Relaxed structures: P4/nmm BaHCl(001) on P63/mmc BaNiO3(11-20)

5 cells of BaHCl(001) on 2 of BaNiO3(11-20), with [2-10] along [0001]; the film is strained by −0.4% and −2.5% in the plane and +1.8% along its normal. The learned potential PET-MAD placed the film on the substrate, for up to three pairs of terminations. DFT then relaxed up to 6 Å on each side of the interface, with the rest of the substrate held and the rest of the film rigid, and the same atoms of each slab alone.

The interface (62 Ba, 30 Cl, 30 H, 32 Ni and 96 O atoms), relaxed in r2SCAN+rVV10:
250
Lattice="9.5271 0 0 0 9.7264 0 0 0 57.6" pbc="T T F"
O 3.559 0.714 7.032
O 8.322 0.714 7.032
O 1.175 9.013 7.032
O 5.939 9.013 7.032
Ni 2.368 0.001 8.207
Ni 4.75 0.001 8.207
Ni 7.131 0.001 8.207
Ni 9.514 0.001 8.207
O 1.179 1.463 8.247
O 5.943 1.463 8.247
O 3.559 8.264 8.246
O 8.323 8.264 8.246
Ba 3.561 2.979 8.277
Ba 8.325 2.979 8.277
Ba 1.193 6.75 8.272
Ba 5.956 6.75 8.272
O 3.561 0.742 9.505
O 8.325 0.742 9.505
O 1.179 8.983 9.507
O 5.943 8.983 9.507
O 1.192 4.148 9.606
O 5.955 4.148 9.606
O 3.573 5.578 9.608
O 8.337 5.578 9.608
O 3.572 3.42 10.9
O 8.336 3.42 10.9
Ni 0.001 4.863 10.881
Ni 2.382 4.864 10.882
Ni 4.764 4.863 10.881
Ni 7.145 4.864 10.882
O 1.192 6.306 10.903
O 5.956 6.306 10.903
Ba 1.184 1.584 11.022
Ba 5.947 1.584 11.022
Ba 3.575 8.141 11.022
Ba 8.338 8.141 11.022
O 1.192 4.156 12.134
O 5.956 4.156 12.134
O 3.574 5.57 12.134
O 8.338 5.57 12.134
O 3.573 0.721 12.562
O 8.336 0.721 12.562
O 1.191 9.005 12.562
O 5.954 9.005 12.562
Ni 0 0 13.81
Ni 2.382 0 13.81
Ni 4.763 0 13.81
Ni 7.145 0 13.81
O 1.191 1.442 13.81
O 5.954 1.442 13.81
Ba 3.573 3.242 13.81
Ba 8.336 3.242 13.81
Ba 1.191 6.484 13.81
Ba 5.954 6.484 13.81
O 3.573 8.284 13.81
O 8.336 8.284 13.81
O 3.573 0.721 15.059
O 8.336 0.721 15.059
O 1.191 9.005 15.059
O 5.954 9.005 15.059
O 1.191 4.142 15.369
O 5.954 4.142 15.369
O 3.573 5.584 15.369
O 8.336 5.584 15.369
Ba 1.191 1.621 16.618
Ba 5.954 1.621 16.618
O 3.573 3.421 16.618
O 8.336 3.421 16.618
Ni 0 4.863 16.618
Ni 2.382 4.863 16.618
Ni 4.763 4.863 16.618
Ni 7.145 4.863 16.618
O 1.191 6.305 16.618
O 5.954 6.305 16.618
Ba 3.573 8.105 16.618
Ba 8.336 8.105 16.618
O 1.191 4.142 17.867
O 5.954 4.142 17.867
O 3.573 5.584 17.867
O 8.336 5.584 17.867
O 3.573 0.721 18.177
O 8.336 0.721 18.177
O 1.191 9.005 18.177
O 5.954 9.005 18.177
Ni 0 0 19.426
Ni 2.382 0 19.426
Ni 4.763 0 19.426
Ni 7.145 0 19.426
O 1.191 1.442 19.426
O 5.954 1.442 19.426
Ba 3.573 3.242 19.426
Ba 8.336 3.242 19.426
Ba 1.191 6.484 19.426
Ba 5.954 6.484 19.426
O 3.573 8.284 19.426
O 8.336 8.284 19.426
O 3.573 0.721 20.675
O 8.336 0.721 20.675
O 1.191 9.005 20.675
O 5.954 9.005 20.675
O 1.191 4.142 20.985
O 5.954 4.142 20.985
O 3.573 5.584 20.985
O 8.336 5.584 20.985
Ba 1.191 1.621 22.234
Ba 5.954 1.621 22.234
O 3.573 3.421 22.234
O 8.336 3.421 22.234
Ni 0 4.863 22.234
Ni 2.382 4.863 22.234
Ni 4.763 4.863 22.234
Ni 7.145 4.863 22.234
O 1.191 6.305 22.234
O 5.954 6.305 22.234
Ba 3.573 8.105 22.234
Ba 8.336 8.105 22.234
O 1.191 4.142 23.483
O 5.954 4.142 23.483
O 3.573 5.584 23.483
O 8.336 5.584 23.483
O 1.236 9.008 23.849
O 3.618 0.704 23.856
O 8.378 0.716 23.851
O 5.995 9.028 23.858
Ba 3.548 3.269 25.019
Ba 5.93 6.464 25.02
Ni 4.805 0.004 25.108
Ni 7.186 0.014 25.102
O 1.24 1.427 25.079
O 5.992 1.446 25.102
Ba 8.299 3.271 25.074
Ba 1.147 6.451 25.068
O 3.626 8.287 25.097
O 8.37 8.297 25.082
Ni 0.042 9.725 25.095
Ni 2.425 9.716 25.098
O 3.608 0.705 26.366
O 8.385 0.719 26.352
O 1.232 9.003 26.351
O 5.999 9.032 26.369
O 5.865 4.129 26.524
O 3.395 5.606 26.523
O 1.037 4.119 26.582
O 8.229 5.598 26.58
O 3.46 3.418 27.726
O 5.812 6.324 27.721
Ba 1.239 1.759 27.77
Ba 5.867 1.85 27.819
O 8.181 3.435 27.837
Ni 2.248 4.841 27.832
Ni 4.633 4.871 27.757
Ni 7.015 4.894 27.834
O 1.069 6.287 27.833
Ba 3.554 7.896 27.806
Ba 8.214 7.954 27.767
Ni 9.396 4.855 27.872
O 1.064 4.065 29.035
O 5.772 4.201 28.997
O 3.485 5.545 28.994
O 8.203 5.648 29.041
Cl 9.362 0.025 30.238
Cl 3.6 1.483 30.278
Cl 5.619 8.138 30.369
Cl 7.457 3.63 31.242
Cl 1.709 6.058 31.24
Ba 4.588 4.855 31.403
Ba 0.838 3.032 31.65
Ba 8.328 6.663 31.666
Ba 6.502 0.917 32.026
Ba 2.665 8.769 32.014
H 2.752 3.831 33.187
H 6.414 5.856 33.197
H 1.701 1.032 33.26
H 8.514 1.826 33.334
H 5.389 2.854 33.276
H 9.345 4.842 33.298
H 3.768 6.836 33.281
H 0.65 7.87 33.33
H 7.47 8.665 33.277
H 4.577 9.712 33.406
Ba 7.417 3.869 34.695
Ba 1.743 5.821 34.692
Ba 3.597 1.976 34.873
Ba 5.561 7.718 34.872
Ba 9.346 9.71 34.896
Cl 6.484 0.956 35.84
Cl 0.768 2.901 35.84
Cl 4.579 4.846 35.84
Cl 8.389 6.792 35.84
Cl 2.673 8.737 35.84
Cl 3.626 1.928 38.035
Cl 7.437 3.874 38.035
Cl 1.721 5.819 38.035
Cl 5.531 7.764 38.035
Cl 9.342 9.71 38.035
Ba 6.484 0.956 39.067
Ba 0.767 2.901 39.067
Ba 4.578 4.847 39.067
Ba 8.389 6.792 39.067
Ba 2.673 8.737 39.067
H 1.72 0.957 40.592
H 8.387 1.931 40.599
H 5.531 2.902 40.592
H 2.671 3.876 40.599
H 9.342 4.848 40.592
H 6.482 5.821 40.599
H 3.626 6.793 40.592
H 0.766 7.767 40.599
H 7.437 8.738 40.592
H 4.577 9.712 40.599
Ba 3.626 1.93 42.124
Ba 7.437 3.876 42.124
Ba 1.721 5.821 42.124
Ba 5.532 7.766 42.124
Ba 9.342 9.712 42.124
Cl 6.484 0.956 43.156
Cl 0.768 2.901 43.156
Cl 4.579 4.846 43.156
Cl 8.389 6.792 43.156
Cl 2.673 8.737 43.156
Cl 3.626 1.928 45.35
Cl 7.437 3.874 45.35
Cl 1.721 5.819 45.35
Cl 5.531 7.764 45.35
Cl 9.342 9.71 45.35
Ba 6.482 0.958 46.379
Ba 0.765 2.903 46.379
Ba 4.576 4.848 46.379
Ba 8.387 6.793 46.379
Ba 2.671 8.739 46.379
H 1.719 0.954 47.902
H 8.388 1.929 47.909
H 5.53 2.9 47.902
H 2.672 3.875 47.909
H 9.341 4.845 47.902
H 6.483 5.82 47.909
H 3.624 6.79 47.902
H 0.767 7.765 47.909
H 7.435 8.736 47.902
H 4.577 9.711 47.909
Ba 3.631 1.933 49.434
Ba 7.442 3.878 49.434
Ba 1.726 5.823 49.434
Ba 5.537 7.769 49.434
Ba 9.347 9.714 49.434
Cl 6.489 0.958 50.518
Cl 0.772 2.904 50.518
Cl 4.583 4.849 50.518
Cl 8.394 6.794 50.518
Cl 2.678 8.739 50.518

The strained slab of P4/nmm BaHCl(001) alone (30 Ba, 30 Cl and 30 H atoms), relaxed in r2SCAN+rVV10:
90
Lattice="9.5271 0 0 0 9.7264 0 0 0 33.6" pbc="T T F"
Cl 3.601 1.932 6.875
Cl 7.413 3.878 6.876
Cl 1.695 5.823 6.872
Cl 5.508 7.763 6.872
Cl 9.32 9.716 6.877
Ba 6.461 0.966 7.954
Ba 0.746 2.91 7.958
Ba 4.553 4.857 7.956
Ba 8.366 6.799 7.955
Ba 2.649 8.744 7.96
H 1.694 0.96 9.487
H 8.361 1.93 9.494
H 5.503 2.905 9.484
H 2.646 3.879 9.493
H 9.313 4.851 9.484
H 6.456 5.821 9.493
H 3.596 6.799 9.483
H 0.74 7.766 9.493
H 7.41 8.741 9.483
H 4.554 9.712 9.49
Ba 3.602 1.934 11.018
Ba 7.411 3.878 11.017
Ba 1.695 5.824 11.02
Ba 5.508 7.771 11.018
Ba 9.317 9.714 11.018
Cl 6.457 0.958 12.05
Cl 0.741 2.903 12.05
Cl 4.552 4.848 12.05
Cl 8.363 6.794 12.05
Cl 2.646 8.739 12.05
Cl 3.599 1.93 14.245
Cl 7.41 3.876 14.245
Cl 1.694 5.821 14.245
Cl 5.505 7.766 14.245
Cl 9.315 9.711 14.245
Ba 6.457 0.958 15.277
Ba 0.741 2.903 15.277
Ba 4.551 4.848 15.277
Ba 8.362 6.794 15.277
Ba 2.646 8.739 15.277
H 1.694 0.959 16.802
H 8.361 1.933 16.808
H 5.505 2.904 16.802
H 2.644 3.878 16.808
H 9.315 4.849 16.802
H 6.455 5.823 16.808
H 3.599 6.795 16.802
H 0.739 7.769 16.808
H 7.41 8.74 16.802
H 4.55 9.714 16.808
Ba 3.599 1.932 18.334
Ba 7.41 3.878 18.334
Ba 1.694 5.823 18.334
Ba 5.505 7.768 18.334
Ba 9.316 9.713 18.334
Cl 6.457 0.958 19.365
Cl 0.741 2.903 19.365
Cl 4.552 4.848 19.365
Cl 8.363 6.794 19.365
Cl 2.646 8.739 19.365
Cl 3.599 1.93 21.56
Cl 7.41 3.876 21.56
Cl 1.694 5.821 21.56
Cl 5.505 7.766 21.56
Cl 9.315 9.711 21.56
Ba 6.455 0.959 22.588
Ba 0.739 2.905 22.588
Ba 4.55 4.85 22.588
Ba 8.36 6.795 22.588
Ba 2.644 8.741 22.588
H 1.692 0.956 24.111
H 8.361 1.931 24.119
H 5.503 2.902 24.111
H 2.645 3.877 24.119
H 9.314 4.847 24.111
H 6.456 5.822 24.119
H 3.598 6.792 24.111
H 0.74 7.767 24.119
H 7.408 8.738 24.111
H 4.551 9.713 24.119
Ba 3.604 1.935 25.643
Ba 7.415 3.88 25.643
Ba 1.699 5.825 25.643
Ba 5.51 7.77 25.643
Ba 9.321 9.716 25.643
Cl 6.462 0.96 26.728
Cl 0.746 2.905 26.728
Cl 4.556 4.851 26.728
Cl 8.367 6.796 26.728
Cl 2.651 8.741 26.728
